Relaxed structures from a DFT study of one HF molecule in amorphous SiO2

They can include metastable forms, forms that only their symmetry keeps from distorting, and reference structures, such as a clean host or a free molecule. Many lattices were held, and may come from another functional. Learned potentials proposed many of the starting structures, and made any amorphous part.

A cell of the film with one added HF (1 F, 1 H, 72 O and 36 Si atoms), relaxed in r2SCAN+rVV10:
110
Lattice="11.7281 0.0129 -0.0083 0.0129 11.4017 0.174 -0.0083 0.174 11.5722" pbc="T T T"
Si 3.39 1.829 0.233
Si 11.458 8.781 0.219
O 2.456 0.518 0.265
Si 2.349 10.307 0.253
O 3.635 5.275 0.43
Si 5.243 5.378 0.511
O 0.783 9.957 0.502
O 8.781 6.441 0.838
O 7.828 11.151 0.932
O 11.35 3.282 1.022
O 3.213 9.469 1.349
O 10.853 8.031 1.533
O 5.843 9.44 1.539
O 3.84 2.442 1.669
Si 9.356 7.493 1.928
Si 7.329 9.974 1.924
O 8.353 8.745 2.03
O 5.504 5.638 2.091
Si 4.466 9.845 2.303
Si 0.062 3.671 2.526
O 4.365 11.426 2.498
Si 4.492 1.518 2.833
O 1.599 3.26 2.756
O 11.64 5.274 2.884
O 6.075 1.768 3.071
O 8.7 1.374 3.326
O 9.476 6.69 3.332
O 7.171 10.67 3.38
O 10.812 2.86 3.479
Si 4.926 5.544 3.616
Si 7.237 0.798 3.689
O 3.838 4.367 3.749
O 4.448 9.285 3.804
Si 2.691 3.249 3.959
Si 10.804 6.055 4.031
O 3.535 1.853 4.098
Si 9.418 2.56 4.174
O 8.325 3.77 4.179
O 4.161 6.828 4.225
O 6.25 5.389 4.522
O 11.505 7.311 4.802
Si 4.118 8.245 4.979
O 10.49 4.991 5.228
O 7.043 0.785 5.285
O 1.81 3.45 5.29
Si 7.309 4.447 5.253
O 2.646 8.614 5.564
O 9.729 2.117 5.688
O 6.449 3.289 5.986
O 9.606 8.832 5.977
Si 10.92 7.905 6.205
F 1.222 0.838 6.328
O 5.125 8.329 6.252
O 8.168 5.28 6.354
Si 6.685 1.78 6.5
Si 9.761 5.28 6.666
H 1.611 0.121 6.815
Si 2.064 3.704 6.848
O 9.374 11.144 6.909
Si 9.395 1.302 7.04
O 2.308 5.314 6.951
O 0.408 8.666 6.951
Si 2.014 8.779 7.039
O 5.336 1.226 7.145
O 10.335 6.709 7.135
O 7.2 9.575 7.136
Si 8.819 9.665 7.125
O 3.384 2.967 7.365
O 7.92 1.763 7.549
Si 5.819 8.858 7.618
O 2.371 10.222 7.733
O 0.844 3.305 7.812
O 10.092 4.2 7.802
O 2.713 7.676 8.017
O 10.515 1.647 8.141
Si 4.366 2.006 8.167
Si 2.254 6.155 8.317
Si 11.116 3.119 8.437
O 4.86 9.889 8.452
O 6.144 7.634 8.648
O 9.303 9.135 8.585
O 0.725 6.236 8.838
O 3.542 0.791 8.864
Si 3.466 10.578 8.919
O 5.299 2.935 9.13
O 3.098 5.385 9.467
O 11.187 3.28 10.035
O 7.893 6.113 9.981
O 8.476 11.2 10.036
Si 6.82 7.336 10.095
Si 8.869 9.622 10.059
O 2.893 10.067 10.346
O 10.432 6.169 10.444
Si 0.265 6.41 10.37
Si 5.872 2.743 10.642
O 7.609 8.704 10.556
O 7.308 2.033 10.692
Si 2.623 4.818 10.926
O 0.559 7.908 10.881
O 2.677 3.196 10.958
O 10.137 9.495 11.033
Si 8.319 0.847 11.101
Si 9.026 5.74 11.074
O 4.845 1.622 11.222
O 5.757 6.83 11.215
O 1.142 5.37 11.252
Si 10.33 3.098 11.396
O 9.094 4.165 11.411
O 9.709 1.6 11.487
O 5.863 4.161 11.46

A cell of the film with one added HF (1 F, 1 H, 72 O and 36 Si atoms), relaxed in r2SCAN+rVV10:
110
Lattice="11.7281 0.0129 -0.0083 0.0129 11.4017 0.174 -0.0083 0.174 11.5722" pbc="T T T"
O 2.468 0.519 0.212
Si 3.397 1.837 0.192
Si 11.465 8.785 0.193
Si 2.379 10.308 0.201
O 3.653 5.286 0.366
Si 5.257 5.389 0.484
O 0.788 9.987 0.502
O 8.781 6.446 0.819
O 7.861 11.158 0.908
O 11.369 3.313 0.991
O 3.228 9.463 1.3
O 10.853 8.048 1.505
O 5.859 9.457 1.492
O 3.822 2.446 1.637
H 0.257 11.213 1.681
Si 9.358 7.498 1.907
Si 7.343 9.986 1.895
O 8.358 8.751 2.01
O 5.483 5.645 2.07
F 0.023 0.396 2.215
Si 4.48 9.843 2.26
Si 0.072 3.68 2.503
O 4.359 11.423 2.453
O 1.609 3.283 2.749
Si 4.491 1.515 2.787
O 11.655 5.289 2.856
O 6.073 1.773 3.011
O 8.695 1.394 3.292
O 9.485 6.696 3.308
O 7.172 10.682 3.349
O 10.807 2.898 3.459
Si 7.235 0.814 3.649
Si 4.922 5.554 3.601
O 3.85 4.362 3.758
O 4.472 9.272 3.756
Si 2.704 3.238 3.941
Si 10.817 6.065 4.004
O 3.547 1.84 4.062
Si 9.415 2.576 4.14
O 8.322 3.787 4.151
O 4.144 6.829 4.21
O 6.259 5.422 4.494
O 11.513 7.325 4.77
Si 4.115 8.258 4.948
O 7.023 0.812 5.243
Si 7.311 4.47 5.225
O 10.501 5.004 5.204
O 1.831 3.371 5.29
O 2.643 8.649 5.511
O 9.724 2.132 5.659
O 6.435 3.317 5.949
O 9.608 8.847 5.938
Si 10.927 7.926 6.17
O 5.119 8.34 6.225
O 8.176 5.289 6.331
Si 6.663 1.806 6.457
Si 9.77 5.299 6.638
Si 2.065 3.705 6.836
O 2.248 5.318 6.907
O 0.409 8.692 6.911
O 9.353 11.162 6.866
Si 9.365 1.317 7.005
Si 2.017 8.829 6.991
O 5.314 1.255 7.103
O 10.339 6.73 7.103
O 7.2 9.578 7.101
Si 8.817 9.675 7.085
O 3.387 3.004 7.392
O 7.894 1.784 7.511
Si 5.816 8.871 7.591
O 2.389 10.241 7.69
O 0.838 3.237 7.76
O 10.112 4.223 7.779
O 2.71 7.685 7.943
O 10.486 1.655 8.111
Si 4.375 2.02 8.163
Si 2.238 6.18 8.264
Si 11.11 3.118 8.409
O 4.874 9.909 8.429
O 9.313 9.156 8.546
O 6.151 7.649 8.625
O 0.718 6.271 8.812
O 3.564 0.803 8.866
Si 3.46 10.593 8.864
O 5.327 2.941 9.115
O 3.089 5.397 9.403
O 7.913 6.13 9.95
O 11.207 3.285 10.004
Si 8.885 9.638 10.023
O 8.495 11.216 10.009
Si 6.838 7.351 10.067
O 2.883 10.063 10.294
O 10.449 6.213 10.444
Si 0.285 6.433 10.351
O 7.634 8.716 10.528
Si 5.895 2.753 10.629
O 7.33 2.043 10.682
O 2.695 3.204 10.906
Si 2.638 4.827 10.868
O 0.601 7.928 10.878
Si 9.04 5.755 11.049
O 10.166 9.514 10.987
Si 8.345 0.859 11.08
O 4.865 1.635 11.209
O 1.16 5.378 11.212
O 5.784 6.842 11.197
Si 10.353 3.111 11.371
O 5.888 4.172 11.445
O 9.116 4.178 11.37
O 9.736 1.611 11.456

A cell of the film with one added HF (1 F, 1 H, 72 O and 36 Si atoms), relaxed in r2SCAN+rVV10:
110
Lattice="11.7281 0.0129 -0.0083 0.0129 11.4017 0.174 -0.0083 0.174 11.5722" pbc="T T T"
O 2.455 0.539 0.318
Si 3.393 1.843 0.274
Si 11.465 8.794 0.284
Si 2.344 10.326 0.292
O 3.643 5.289 0.459
Si 5.249 5.393 0.559
O 0.792 9.958 0.593
O 8.798 6.463 0.883
O 7.842 11.161 0.992
O 11.373 3.315 1.063
O 3.227 9.493 1.386
O 10.886 8.025 1.607
O 5.863 9.439 1.601
O 3.845 2.466 1.711
Si 9.378 7.507 1.981
Si 7.344 9.981 1.985
O 5.492 5.65 2.142
O 8.376 8.76 2.098
O 4.388 0.044 2.345
Si 4.476 9.859 2.342
Si 0.082 3.701 2.57
O 1.614 3.283 2.817
Si 4.513 1.534 2.861
O 11.664 5.299 2.936
O 6.094 1.792 3.112
O 8.719 1.389 3.363
O 9.48 6.69 3.38
O 7.184 10.688 3.438
O 10.825 2.884 3.514
Si 7.253 0.819 3.732
Si 4.934 5.571 3.672
O 3.845 4.392 3.833
O 4.444 9.316 3.85
Si 2.714 3.256 4.01
O 3.559 1.859 4.131
Si 10.817 6.078 4.078
Si 9.436 2.572 4.212
O 8.336 3.77 4.246
O 4.181 6.858 4.283
O 6.272 5.415 4.559
O 11.506 7.334 4.853
Si 4.115 8.281 5.031
O 7.074 0.829 5.332
Si 7.314 4.469 5.303
O 10.505 5.004 5.271
O 1.834 3.387 5.358
O 2.635 8.626 5.599
O 9.781 2.104 5.718
O 6.434 3.324 6.033
O 9.612 8.85 6.044
Si 10.934 7.928 6.263
O 5.12 8.381 6.307
O 8.181 5.29 6.406
Si 6.687 1.818 6.543
Si 9.774 5.3 6.705
Si 2.095 3.715 6.903
O 2.288 5.324 6.985
O 0.416 8.689 7.001
O 9.378 11.156 6.993
Si 9.387 1.318 7.066
Si 2.024 8.83 7.084
O 5.355 1.246 7.2
O 10.347 6.721 7.184
O 7.208 9.593 7.204
Si 8.825 9.668 7.201
O 3.415 2.992 7.43
O 7.939 1.825 7.581
Si 5.812 8.893 7.683
O 0.868 3.257 7.843
O 10.114 4.2 7.828
O 2.421 10.243 7.754
O 2.716 7.689 8.042
O 10.541 1.651 8.167
Si 4.389 2.018 8.235
Si 2.254 6.18 8.348
Si 11.139 3.145 8.481
O 4.881 9.926 8.534
O 6.138 7.648 8.694
O 9.315 9.14 8.657
H 11.326 0.377 8.866
O 3.561 0.818 8.934
O 0.726 6.247 8.875
Si 3.454 10.603 8.959
O 5.33 2.951 9.187
O 3.098 5.396 9.49
F 0.082 11.058 9.476
O 7.899 6.143 10.029
O 11.193 3.277 10.076
Si 6.817 7.361 10.141
Si 8.878 9.63 10.131
O 8.519 11.221 10.097
Si 0.271 6.435 10.409
O 2.896 10.088 10.393
O 10.441 6.172 10.476
O 7.591 8.736 10.602
Si 5.89 2.757 10.703
O 7.324 2.042 10.755
O 0.555 7.93 10.924
O 2.686 3.213 10.994
Si 2.631 4.835 10.955
Si 9.035 5.764 11.117
Si 8.338 0.859 11.167
O 10.096 9.46 11.152
O 4.857 1.641 11.277
O 1.151 5.389 11.284
O 5.764 6.845 11.267
Si 10.341 3.12 11.45
O 5.882 4.176 11.519
O 9.106 4.186 11.455
O 9.725 1.622 11.553

A cell of the film with one added HF (1 F, 1 H, 72 O and 36 Si atoms), relaxed in r2SCAN+rVV10:
110
Lattice="11.5768 0.2785 -0.1733 0.2785 11.6497 -0.3982 -0.1733 -0.3982 12.0152" pbc="T T T"
O 3.801 11.731 -0.445
O 2.845 7.28 -0.112
O 5.134 8.766 -0.099
Si 1.242 6.98 0.001
Si 5.296 3.15 0.117
O 0.298 8.309 0.109
Si 11.197 0.367 0.223
Si 0.324 3.053 0.588
Si 3.817 8.296 0.725
O 11.542 1.811 0.844
O 2.897 9.646 0.789
O 10.879 10.889 0.81
O 4.286 4.185 0.873
O 9.386 8.592 0.96
Si 10.871 9.287 1.014
O 1.825 3.33 1.095
O 10.873 4.345 1.105
O 5.787 2.062 1.232
O 1.073 6.269 1.426
Si 3.119 3.766 1.938
O 7.097 7.483 1.968
O 9.384 6.196 2.085
O 4.393 7.657 2.102
Si 8.698 7.653 2.121
Si 10.432 5.045 2.479
O 11.321 9.128 2.568
Si 5.139 1.78 2.719
O 3.688 2.51 2.781
Si 5.813 7.846 2.914
O 2.74 4.97 2.951
Si 1.476 5.986 2.954
O 4.888 0.226 3.098
O 5.951 9.421 3.215
O 9.763 3.908 3.369
O 0.116 5.315 3.53
O 9.031 8.339 3.567
O 6.15 2.507 3.746
O 1.83 7.326 3.771
Si 10.375 9.184 3.896
Si 5.464 10.789 3.884
O 5.86 6.902 4.228
O 9.937 10.683 4.279
O 9.39 1.668 4.55
O 6.645 11.463 4.734
Si 9.448 3.273 4.788
O 4.238 10.452 4.878
O 11.277 8.498 5.044
Si 6.448 3.28 5.127
O 7.972 3.806 5.188
Si 1.287 7.888 5.197
O 5.458 4.538 5.309
Si 9.57 0.391 5.519
Si 5.622 6.13 5.635
O 2.072 9.233 5.593
O 10.541 3.686 5.935
F 6.363 8.863 6.065
Si 3.248 10.2 6.12
O 1.557 6.686 6.234
O 6.294 2.197 6.326
O 4.239 6.682 6.274
Si 6.734 0.648 6.442
O 10.922 0.611 6.377
O 8.333 0.404 6.59
O 6.824 6.201 6.738
O 2.417 0.016 6.91
H 6.626 9.057 6.965
Si 2.876 6.352 7.091
Si 10.28 3.915 7.537
O 2.849 4.803 7.47
O 3.828 9.553 7.507
O 9.069 4.951 7.557
O 5.935 0.114 7.745
Si 10.899 1.116 7.915
O 3.228 2.324 7.943
Si 7.841 5.883 7.953
O 9.942 2.423 8.119
Si 2.359 0.988 8.184
O 10.64 11.488 8.342
O 2.777 7.288 8.41
O 8.475 7.3 8.449
O 7.148 9.564 8.386
O 0.808 1.31 8.497
O 11.474 4.513 8.463
Si 3.285 3.784 8.631
Si 6.745 11.119 8.713
Si 3.598 8.617 8.818
O 4.741 4.177 9.188
O 7.155 5.086 9.185
O 5.058 8.115 9.3
Si 8.118 8.601 9.311
O 2.959 0.265 9.485
Si 9.562 11.175 9.492
O 7.831 0.177 9.597
O 9.38 9.553 9.682
O 2.226 3.865 9.846
O 5.634 11.199 9.866
Si 0.658 4.171 10.073
Si 5.921 4.714 10.146
O 2.828 9.305 10.068
O 7.28 8.146 10.623
Si 4.021 0.374 10.679
Si 5.733 7.667 10.7
O 0.556 5.614 10.831
O 5.544 6.082 10.918
O 4.339 1.914 10.985
O 0.068 2.975 11.01
O 9.833 0.246 11.2
O 6.233 3.61 11.31
O 1.054 10.739 11.319
Si 2.539 10.136 11.443

A cell of the film with one added HF (1 F, 1 H, 72 O and 36 Si atoms), relaxed in r2SCAN+rVV10:
110
Lattice="11.5768 0.2785 -0.1733 0.2785 11.6497 -0.3982 -0.1733 -0.3982 12.0152" pbc="T T T"
O 3.8 11.729 -0.448
O 2.834 7.269 -0.063
O 5.138 8.744 -0.079
Si 1.227 6.982 0.013
Si 5.293 3.142 0.088
O 0.291 8.317 0.12
Si 11.195 0.368 0.208
Si 0.315 3.05 0.585
Si 3.816 8.295 0.747
O 11.55 1.803 0.837
O 4.278 4.176 0.838
O 2.904 9.651 0.807
O 10.843 10.896 0.78
O 9.373 8.595 0.969
Si 10.854 9.298 1.013
O 1.814 3.334 1.093
O 10.844 4.314 1.111
O 5.786 2.065 1.216
O 1.018 6.251 1.424
Si 3.119 3.772 1.915
O 7.097 7.466 1.997
O 9.397 6.201 2.083
Si 8.7 7.65 2.131
O 4.395 7.672 2.135
Si 10.423 5.032 2.481
O 11.305 9.167 2.569
Si 5.147 1.803 2.709
O 3.695 2.526 2.771
O 2.748 4.984 2.92
Si 1.459 5.968 2.944
Si 5.818 7.87 2.929
O 4.898 0.258 3.129
O 5.976 9.449 3.2
O 9.718 3.928 3.384
O 0.121 5.264 3.533
O 9.033 8.333 3.578
O 6.167 2.542 3.72
O 1.801 7.306 3.757
Si 10.372 9.189 3.905
Si 5.494 10.809 3.892
O 5.873 7.005 4.301
O 9.905 10.674 4.314
O 9.423 1.659 4.526
O 6.71 11.434 4.737
Si 9.453 3.26 4.797
O 4.329 10.443 4.944
O 11.285 8.506 5.042
Si 6.446 3.278 5.125
O 7.979 3.76 5.241
Si 1.297 7.906 5.183
O 5.492 4.565 5.297
Si 9.565 0.4 5.522
O 2.114 9.259 5.454
Si 5.637 6.144 5.658
O 10.548 3.665 5.946
Si 3.244 10.189 6.114
O 1.588 6.735 6.245
O 6.224 2.182 6.299
O 4.258 6.675 6.312
O 10.918 0.607 6.385
Si 6.729 0.654 6.447
O 8.336 0.475 6.601
O 6.856 6.27 6.732
O 2.416 0.007 6.897
Si 2.881 6.345 7.112
O 2.828 4.781 7.437
Si 10.276 3.914 7.544
O 9.063 4.946 7.547
O 3.789 9.499 7.489
O 5.927 0.105 7.736
Si 10.894 1.122 7.916
O 3.208 2.31 7.946
Si 7.857 5.903 7.957
F 0.837 9.339 7.991
O 9.943 2.421 8.141
Si 2.359 0.962 8.183
H 0.123 9.928 8.213
O 10.63 11.456 8.329
O 7.171 9.548 8.373
O 0.805 1.273 8.517
O 11.469 4.515 8.466
O 2.808 7.221 8.467
O 8.522 7.287 8.487
Si 3.268 3.778 8.615
Si 6.741 11.073 8.69
Si 3.574 8.597 8.829
O 4.726 4.178 9.163
O 7.137 5.086 9.155
O 5.052 8.139 9.309
Si 8.112 8.603 9.306
O 2.967 0.231 9.473
Si 9.529 11.176 9.502
O 7.815 0.181 9.578
O 9.381 9.558 9.703
O 2.22 3.873 9.838
O 5.638 11.173 9.855
Si 0.655 4.183 10.075
Si 5.907 4.717 10.122
O 2.837 9.282 10.098
O 7.278 8.139 10.623
Si 4.03 0.349 10.667
Si 5.728 7.671 10.697
O 0.554 5.625 10.829
O 5.534 6.081 10.898
O 4.345 1.894 10.961
O 0.061 2.986 11.01
O 9.848 0.279 11.169
O 6.225 3.607 11.281
O 1.052 10.726 11.318
Si 2.541 10.129 11.451

A cell of the film with one added HF (1 F, 1 H, 72 O and 36 Si atoms), relaxed in r2SCAN+rVV10:
110
Lattice="11.5768 0.2785 -0.1733 0.2785 11.6497 -0.3982 -0.1733 -0.3982 12.0152" pbc="T T T"
O 3.814 11.728 -0.452
H 9.798 5.13 -0.207
O 2.85 7.286 -0.084
O 5.148 8.765 -0.078
Si 1.243 6.998 -0.004
Si 5.298 3.131 0.09
O 0.304 8.33 0.103
Si 11.176 0.375 0.225
Si 0.29 3.061 0.573
Si 3.826 8.309 0.739
O 11.493 1.833 0.849
O 4.255 4.158 0.817
O 2.905 9.659 0.803
O 10.854 10.893 0.807
O 10.802 4.386 1.043
O 9.391 8.569 0.969
Si 10.865 9.289 1.009
O 1.765 3.365 1.123
O 5.771 2.062 1.235
O 1.04 6.284 1.418
Si 3.106 3.778 1.907
O 7.097 7.469 1.997
O 9.379 6.182 2.146
Si 8.699 7.646 2.135
O 4.395 7.683 2.129
Si 10.442 5.035 2.491
O 11.321 9.134 2.564
Si 5.113 1.797 2.718
O 3.661 2.523 2.761
O 2.774 5.009 2.905
Si 1.489 5.996 2.933
Si 5.818 7.876 2.928
O 4.853 0.25 3.132
O 5.985 9.455 3.202
O 9.83 3.846 3.346
O 0.153 5.273 3.51
O 9.031 8.345 3.576
O 6.119 2.53 3.744
O 1.829 7.329 3.763
Si 10.383 9.181 3.897
Si 5.47 10.805 3.893
O 5.859 7.005 4.295
O 9.945 10.676 4.292
O 9.382 1.651 4.553
O 6.657 11.461 4.747
Si 9.465 3.255 4.777
O 4.293 10.387 4.92
O 11.285 8.486 5.039
Si 6.465 3.295 5.117
O 7.989 3.823 5.123
Si 1.295 7.886 5.195
O 5.493 4.567 5.316
Si 9.576 0.383 5.531
O 2.073 9.237 5.589
Si 5.634 6.152 5.661
O 10.539 3.677 5.933
Si 3.254 10.187 6.138
O 1.575 6.683 6.227
O 6.332 2.213 6.317
O 4.251 6.686 6.313
O 10.931 0.614 6.378
Si 6.747 0.657 6.456
O 8.342 0.399 6.601
O 6.855 6.295 6.723
O 2.444 0.015 6.9
Si 2.876 6.348 7.112
Si 10.261 3.917 7.535
O 2.849 4.798 7.48
O 9.034 4.932 7.523
O 3.821 9.531 7.521
O 5.932 0.121 7.742
Si 10.905 1.117 7.918
O 3.241 2.321 7.949
Si 7.847 5.903 7.955
O 9.948 2.423 8.122
Si 2.37 0.984 8.181
O 10.646 11.49 8.343
O 2.756 7.284 8.428
O 7.166 9.535 8.363
O 0.818 1.308 8.488
O 11.451 4.535 8.453
O 8.522 7.278 8.486
Si 3.275 3.778 8.648
Si 6.752 11.064 8.685
Si 3.59 8.605 8.843
O 7.091 5.085 9.12
O 4.705 4.188 9.243
O 5.038 8.091 9.329
Si 8.123 8.602 9.299
O 2.957 0.247 9.479
Si 9.554 11.168 9.483
O 7.822 0.163 9.581
O 9.394 9.549 9.685
O 2.191 3.837 9.84
O 5.631 11.146 9.838
Si 0.633 4.188 10.06
O 2.809 9.303 10.083
Si 5.926 4.72 10.158
O 7.286 8.161 10.623
Si 4.04 0.342 10.657
Si 5.752 7.667 10.717
O 0.58 5.628 10.822
O 4.375 1.881 10.95
O 0.036 2.991 11.002
O 5.58 6.081 10.953
F 9.187 5.183 11.099
O 9.828 0.253 11.187
O 6.244 3.602 11.311
O 1.059 10.769 11.355
Si 2.538 10.146 11.455

A cell of the film with one added HF (1 F, 1 H, 72 O and 36 Si atoms), relaxed in r2SCAN+rVV10:
110
Lattice="11.5768 0.2785 -0.1733 0.2785 11.6497 -0.3982 -0.1733 -0.3982 12.0152" pbc="T T T"
O 2.841 7.29 -0.087
O 5.15 8.755 -0.08
Si 1.233 6.993 0
Si 5.31 3.137 0.108
O 0.28 8.319 0.103
Si 11.181 0.374 0.215
Si 0.298 3.061 0.583
Si 3.821 8.309 0.735
O 11.509 1.821 0.839
O 4.243 4.157 0.801
O 2.908 9.662 0.796
O 10.859 10.898 0.806
O 9.36 8.605 0.972
Si 10.854 9.299 1.008
O 1.791 3.336 1.108
O 10.848 4.364 1.089
O 5.766 2.046 1.237
O 1.043 6.289 1.425
Si 3.111 3.775 1.907
H 6.941 5.614 1.943
O 7.095 7.41 2.022
O 9.393 6.212 2.106
O 4.397 7.688 2.13
Si 8.711 7.665 2.145
F 6.73 4.73 2.207
Si 10.44 5.047 2.48
O 11.302 9.13 2.563
Si 5.118 1.788 2.723
O 3.679 2.536 2.777
O 2.758 5.003 2.906
Si 1.48 5.997 2.941
Si 5.805 7.882 2.948
O 4.838 0.234 3.118
O 6.017 9.457 3.185
O 9.781 3.909 3.367
O 0.131 5.31 3.526
O 9.016 8.359 3.586
O 6.13 2.461 3.776
O 1.83 7.336 3.765
Si 10.375 9.197 3.902
Si 5.47 10.801 3.882
O 5.852 7.024 4.318
O 9.93 10.69 4.283
O 9.4 1.669 4.536
Si 9.454 3.273 4.781
O 6.64 11.461 4.753
O 4.294 10.346 4.897
O 11.277 8.498 5.039
Si 6.452 3.283 5.116
O 7.977 3.803 5.175
Si 1.288 7.891 5.194
O 5.478 4.56 5.293
Si 9.569 0.403 5.518
O 2.064 9.241 5.595
Si 5.621 6.135 5.663
O 10.541 3.681 5.935
Si 3.262 10.178 6.128
O 1.56 6.686 6.227
O 6.293 2.218 6.336
O 4.239 6.674 6.313
O 10.925 0.61 6.37
Si 6.729 0.668 6.455
O 8.331 0.429 6.584
O 6.835 6.26 6.741
O 2.476 0.016 6.888
Si 2.861 6.346 7.109
Si 10.274 3.909 7.536
O 2.828 4.796 7.476
O 9.045 4.926 7.544
O 3.828 9.522 7.512
O 5.926 0.115 7.743
Si 10.91 1.105 7.912
O 3.242 2.324 7.947
Si 7.848 5.892 7.958
O 9.96 2.416 8.123
Si 2.384 0.978 8.174
O 10.645 11.478 8.335
O 2.747 7.282 8.425
O 7.154 9.529 8.36
O 0.828 1.287 8.475
O 11.46 4.526 8.463
O 8.522 7.276 8.473
Si 3.277 3.781 8.64
Si 6.747 11.061 8.684
Si 3.589 8.6 8.835
O 4.721 4.202 9.203
O 7.134 5.093 9.17
O 5.035 8.076 9.32
Si 8.116 8.598 9.287
O 2.973 0.249 9.474
Si 9.554 11.162 9.477
O 7.823 0.155 9.571
O 9.386 9.542 9.68
O 2.21 3.851 9.847
O 5.635 11.141 9.846
Si 0.647 4.178 10.071
O 2.82 9.302 10.078
Si 5.921 4.713 10.153
O 7.285 8.137 10.612
Si 4.049 0.35 10.661
Si 5.743 7.658 10.709
O 0.563 5.624 10.827
O 4.396 1.884 10.954
O 0.048 2.984 11.005
O 5.572 6.072 10.958
O 9.827 0.244 11.181
O 6.247 3.599 11.299
O 1.054 10.75 11.336
Si 2.539 10.149 11.446
O 3.358 -0.313 11.958

A cell of the film with one added HF (1 F, 1 H, 72 O and 36 Si atoms), relaxed in r2SCAN+rVV10:
110
Lattice="11.5768 0.2785 -0.1733 0.2785 11.6497 -0.3982 -0.1733 -0.3982 12.0152" pbc="T T T"
O 2.855 7.287 -0.147
O 5.155 8.77 -0.119
Si 1.256 7.01 -0.003
Si 5.319 3.158 0.074
O 0.29 8.321 0.091
Si 11.214 0.387 0.196
Si 0.345 3.068 0.579
Si 3.837 8.302 0.694
O 11.572 1.824 0.827
O 4.316 4.199 0.835
O 2.912 9.647 0.765
O 10.895 10.915 0.791
O 9.378 8.639 0.948
Si 10.867 9.317 0.997
O 1.85 3.36 1.07
O 10.899 4.357 1.104
O 5.798 2.068 1.197
O 1.091 6.292 1.413
Si 3.149 3.795 1.904
O 7.109 7.48 1.964
O 9.431 6.241 2.07
O 4.404 7.66 2.077
Si 8.711 7.677 2.1
Si 10.457 5.075 2.468
O 11.325 9.146 2.548
Si 5.161 1.811 2.69
O 3.713 2.544 2.758
O 2.779 5.005 2.916
Si 1.505 6.007 2.94
Si 5.822 7.871 2.887
O 4.896 0.268 3.111
O 5.959 9.453 3.16
O 9.759 3.964 3.367
O 0.152 5.325 3.518
O 9.031 8.368 3.551
O 6.188 2.546 3.696
O 1.853 7.353 3.749
Si 10.383 9.201 3.879
Si 5.479 10.807 3.865
O 5.866 7.006 4.258
O 9.949 10.699 4.274
O 9.457 1.685 4.497
O 6.679 11.419 4.737
Si 9.481 3.286 4.773
O 4.287 10.418 4.886
O 11.29 8.505 5.019
Si 6.467 3.289 5.097
O 7.999 3.775 5.206
Si 1.302 7.911 5.175
O 5.504 4.572 5.269
Si 9.595 0.422 5.492
Si 5.648 6.153 5.624
O 2.074 9.265 5.573
O 10.57 3.698 5.923
Si 3.262 10.211 6.114
O 1.584 6.707 6.207
O 6.244 2.192 6.267
O 4.267 6.691 6.281
O 10.939 0.633 6.361
Si 6.74 0.661 6.423
O 8.348 0.48 6.548
O 6.87 6.286 6.687
O 2.456 0.038 6.891
Si 2.89 6.364 7.079
O 2.855 4.814 7.449
Si 10.285 3.937 7.521
O 9.082 4.978 7.516
O 3.841 9.546 7.488
O 5.95 0.136 7.727
Si 10.906 1.134 7.902
Si 7.869 5.929 7.924
O 3.227 2.346 7.958
O 9.958 2.446 8.108
Si 2.371 0.999 8.176
O 10.643 11.507 8.322
O 2.778 7.296 8.399
O 8.517 7.327 8.423
O 7.171 9.571 8.36
O 0.819 1.32 8.482
O 11.479 4.54 8.453
Si 3.29 3.812 8.628
Si 6.764 11.1 8.681
Si 3.618 8.616 8.807
O 7.125 5.106 9.097
O 4.735 4.208 9.192
O 5.065 8.097 9.289
Si 8.132 8.628 9.276
O 2.964 0.264 9.472
Si 9.565 11.191 9.476
O 7.835 0.194 9.578
O 9.404 9.571 9.675
O 2.233 3.93 9.846
O 5.644 11.198 9.833
Si 0.66 4.179 10.056
Si 5.948 4.733 10.12
O 2.843 9.311 10.051
O 7.302 8.172 10.599
Si 4.042 0.374 10.654
Si 5.77 7.675 10.682
O 0.505 5.637 10.834
F 9.403 5.853 10.795
H 10.33 6.04 10.768
O 5.595 6.089 10.921
O 4.349 1.919 10.953
O 0.082 2.99 11
O 9.853 0.274 11.175
O 6.261 3.608 11.267
O 1.072 10.749 11.3
Si 2.556 10.148 11.422
O 3.37 -0.31 11.951
